Relaxed surfaces of Cd3MgTe4 (I-42m)

Miller indices refer to the conventional cell with roughly a = 6.5 Å, c = 12.9 Å. A slab's termination, or an adsorbate's site, needn't be the most stable one. Unless it was free, the lattice is the bulk crystal's, which may come from another functional.

A (102) slab with O added as an adsorbate (12 Cd, 4 Mg, 1 O and 16 Te atoms), relaxed in r2SCAN with the first 16 atoms held:
33
Lattice="6.533 0 0 0 18.4808 0 0 0 21.362" pbc="T T F"
Te 4.873 9.247 5.721
Te 4.867 13.878 5.741
Te 4.849 18.459 5.729
Te 4.908 4.622 5.76
Cd 3.608 2.313 6.588
Cd 3.608 6.93 6.6
Cd 3.598 11.557 6.595
Mg 3.602 16.167 6.577
Mg 6.386 4.621 8.098
Cd 6.366 9.245 8.092
Cd 6.37 13.864 8.104
Cd 6.362 18.478 8.084
Te 1.464 2.329 8.368
Te 1.463 6.912 8.377
Te 1.498 11.552 8.426
Te 1.506 16.174 8.354
Te 4.806 4.675 10.465
Te 4.75 9.322 10.473
Te 4.729 13.872 10.489
Te 4.698 18.459 10.458
Cd 3.135 6.993 10.746
Cd 3.117 2.347 10.76
Mg 3.118 11.594 10.762
Cd 3.032 16.174 10.783
Cd 0.422 4.876 12.21
Cd 0.353 9.359 12.241
Cd 0.321 13.851 12.275
Mg 0.032 18.229 12.458
Te 1.681 11.607 13.125
O 0.402 1.382 13.222
Te 1.802 2.68 13.241
Te 1.705 7.126 13.151
Te 1.598 16.128 13.18

A (102) slab with O added as an adsorbate (12 Cd, 4 Mg, 1 O and 16 Te atoms), relaxed in r2SCAN with the first 16 atoms held:
33
Lattice="6.533 0 0 0 18.4808 0 0 0 21.362" pbc="T T F"
Te 4.873 9.247 5.721
Te 4.867 13.878 5.741
Te 4.849 18.459 5.729
Te 4.908 4.622 5.76
Cd 3.608 2.313 6.588
Cd 3.608 6.93 6.6
Cd 3.598 11.557 6.595
Mg 3.602 16.167 6.577
Mg 6.386 4.621 8.098
Cd 6.366 9.245 8.092
Cd 6.37 13.864 8.104
Cd 6.362 18.478 8.084
Te 1.464 2.329 8.368
Te 1.463 6.912 8.377
Te 1.498 11.552 8.426
Te 1.506 16.174 8.354
Te 4.719 4.651 10.34
Te 4.7 9.239 10.51
Te 4.697 13.881 10.506
Te 4.845 18.451 10.494
Cd 3.201 2.257 10.635
Cd 3.033 6.927 10.791
Mg 3.113 11.571 10.777
Cd 3.043 16.228 10.822
Cd 0.089 4.503 12.331
Cd 0.315 9.192 12.3
Cd 0.313 13.973 12.306
Mg 0.254 0.427 12.413
O 0.286 2.351 12.876
Te 1.501 6.761 13.149
Te 1.571 11.565 13.078
Te 1.443 16.399 13.104
Te 2.296 2.22 13.282

A (102) slab with O added as an adsorbate (12 Cd, 4 Mg, 1 O and 16 Te atoms), relaxed in r2SCAN with the first 16 atoms held:
33
Lattice="6.533 0 0 0 18.4808 0 0 0 21.362" pbc="T T F"
Te 4.873 9.247 5.721
Te 4.867 13.878 5.741
Te 4.849 18.459 5.729
Te 4.908 4.622 5.76
Cd 3.608 2.313 6.588
Cd 3.608 6.93 6.6
Cd 3.598 11.557 6.595
Mg 3.602 16.167 6.577
Mg 6.386 4.621 8.098
Cd 6.366 9.245 8.092
Cd 6.37 13.864 8.104
Cd 6.362 18.478 8.084
Te 1.464 2.329 8.368
Te 1.463 6.912 8.377
Te 1.498 11.552 8.426
Te 1.506 16.174 8.354
Te 4.591 9.281 10.374
Te 4.834 4.563 10.482
Te 4.74 13.819 10.496
Te 4.803 18.418 10.495
Cd 3.156 2.257 10.722
Cd 3.109 6.856 10.81
Mg 3.07 11.568 10.752
Cd 3.099 16.139 10.767
Cd 0.455 4.303 12.233
Cd 0.037 9.651 12.264
Cd 0.336 13.881 12.275
Mg 0.363 18.366 12.261
O 0.077 7.665 12.93
Te 1.747 2.051 13.139
Te 1.674 11.615 13.149
Te 1.657 6.605 13.213
Te 1.643 16.14 13.161

A (102) slab with S added as an adsorbate (12 Cd, 4 Mg, 1 S and 16 Te atoms), relaxed in r2SCAN with the first 16 atoms held:
33
Lattice="6.533 0 0 0 18.4808 0 0 0 21.362" pbc="T T F"
Te 4.873 9.247 5.721
Te 4.867 13.878 5.741
Te 4.849 18.459 5.729
Te 4.908 4.622 5.76
Cd 3.608 2.313 6.588
Cd 3.608 6.93 6.6
Cd 3.598 11.557 6.595
Mg 3.602 16.167 6.577
Mg 6.386 4.621 8.098
Cd 6.366 9.245 8.092
Cd 6.37 13.864 8.104
Cd 6.362 18.478 8.084
Te 1.464 2.329 8.368
Te 1.463 6.912 8.377
Te 1.498 11.552 8.426
Te 1.506 16.174 8.354
Te 4.731 4.657 10.409
Te 4.724 9.243 10.486
Te 4.717 13.831 10.476
Te 4.884 18.439 10.544
Cd 3.217 2.271 10.624
Cd 3.046 6.95 10.763
Mg 3.117 11.544 10.763
Cd 3.094 16.188 10.799
Cd 0.333 9.233 12.262
Cd 0.318 13.816 12.263
Mg 0.422 0.009 12.425
Cd 0.028 4.731 12.501
S 2.321 1.502 12.869
Te 1.639 11.515 13.098
Te 1.588 16.097 13.148
Te 1.595 6.907 13.157
Te 0.349 2.418 14.035

A (102) slab with S added as an adsorbate (12 Cd, 4 Mg, 1 S and 16 Te atoms), relaxed in r2SCAN with the first 16 atoms held:
33
Lattice="6.533 0 0 0 18.4808 0 0 0 21.362" pbc="T T F"
Te 4.873 9.247 5.721
Te 4.867 13.878 5.741
Te 4.849 18.459 5.729
Te 4.908 4.622 5.76
Cd 3.608 2.313 6.588
Cd 3.608 6.93 6.6
Cd 3.598 11.557 6.595
Mg 3.602 16.167 6.577
Mg 6.386 4.621 8.098
Cd 6.366 9.245 8.092
Cd 6.37 13.864 8.104
Cd 6.362 18.478 8.084
Te 1.464 2.329 8.368
Te 1.463 6.912 8.377
Te 1.498 11.552 8.426
Te 1.506 16.174 8.354
Te 4.806 4.635 10.496
Te 4.74 9.338 10.466
Te 4.739 13.906 10.494
Te 4.746 18.46 10.457
Cd 3.095 2.272 10.739
Cd 3.149 6.984 10.757
Mg 3.125 11.629 10.757
Cd 3.041 16.204 10.77
Cd 0.446 4.924 12.21
Cd 0.351 9.44 12.225
Cd 0.346 13.968 12.273
Mg 6.507 18.375 12.576
Te 1.687 7.2 13.143
Te 1.676 11.695 13.11
Te 1.609 16.269 13.165
Te 1.959 2.811 13.294
S 6.33 1.863 13.839

A (102) slab with S added as an adsorbate (12 Cd, 4 Mg, 1 S and 16 Te atoms), relaxed in r2SCAN with the first 16 atoms held:
33
Lattice="6.533 0 0 0 18.4808 0 0 0 21.362" pbc="T T F"
Te 4.873 9.247 5.721
Te 4.867 13.878 5.741
Te 4.849 18.459 5.729
Te 4.908 4.622 5.76
Cd 3.608 2.313 6.588
Cd 3.608 6.93 6.6
Cd 3.598 11.557 6.595
Mg 3.602 16.167 6.577
Mg 6.386 4.621 8.098
Cd 6.366 9.245 8.092
Cd 6.37 13.864 8.104
Cd 6.362 18.478 8.084
Te 1.464 2.329 8.368
Te 1.463 6.912 8.377
Te 1.498 11.552 8.426
Te 1.506 16.174 8.354
Te 4.719 4.563 10.376
Te 4.787 0.017 10.511
Te 4.774 9.249 10.537
Te 4.749 13.89 10.481
Cd 3.055 2.288 10.741
Cd 3.089 6.869 10.764
Mg 3.171 11.583 10.75
Cd 3.098 16.21 10.774
Cd 0.445 9.506 12.215
Cd 0.358 14.01 12.244
Mg 0.342 0.039 12.292
Cd 6.484 4.337 12.543
Te 1.727 11.778 13.102
Te 1.647 2.281 13.158
Te 1.634 16.285 13.156
Te 1.937 7.385 13.305
S 6.283 6.453 13.769

A (102) slab (12 Cd, 4 Mg and 16 Te atoms), relaxed in r2SCAN with the first 16 atoms held:
32
Lattice="6.533 0 0 0 18.4808 0 0 0 21.362" pbc="T T F"
Te 4.873 9.247 5.721
Te 4.867 13.878 5.741
Te 4.849 18.459 5.729
Te 4.908 4.622 5.76
Cd 3.608 2.313 6.588
Cd 3.608 6.93 6.6
Cd 3.598 11.557 6.595
Mg 3.602 16.167 6.577
Mg 6.386 4.621 8.098
Cd 6.366 9.245 8.092
Cd 6.37 13.864 8.104
Cd 6.362 18.478 8.084
Te 1.464 2.329 8.368
Te 1.463 6.912 8.377
Te 1.498 11.552 8.426
Te 1.506 16.174 8.354
Te 4.763 4.616 10.433
Te 4.73 9.257 10.484
Te 4.73 13.84 10.494
Te 4.772 18.475 10.506
Cd 3.105 2.304 10.755
Cd 3.099 6.925 10.77
Mg 3.119 11.548 10.764
Cd 3.095 16.17 10.777
Mg 0.335 0 12.284
Cd 0.331 4.61 12.263
Cd 0.341 9.237 12.261
Cd 0.341 13.855 12.274
Te 1.599 2.289 13.117
Te 1.606 6.92 13.141
Te 1.64 11.546 13.102
Te 1.584 16.189 13.134
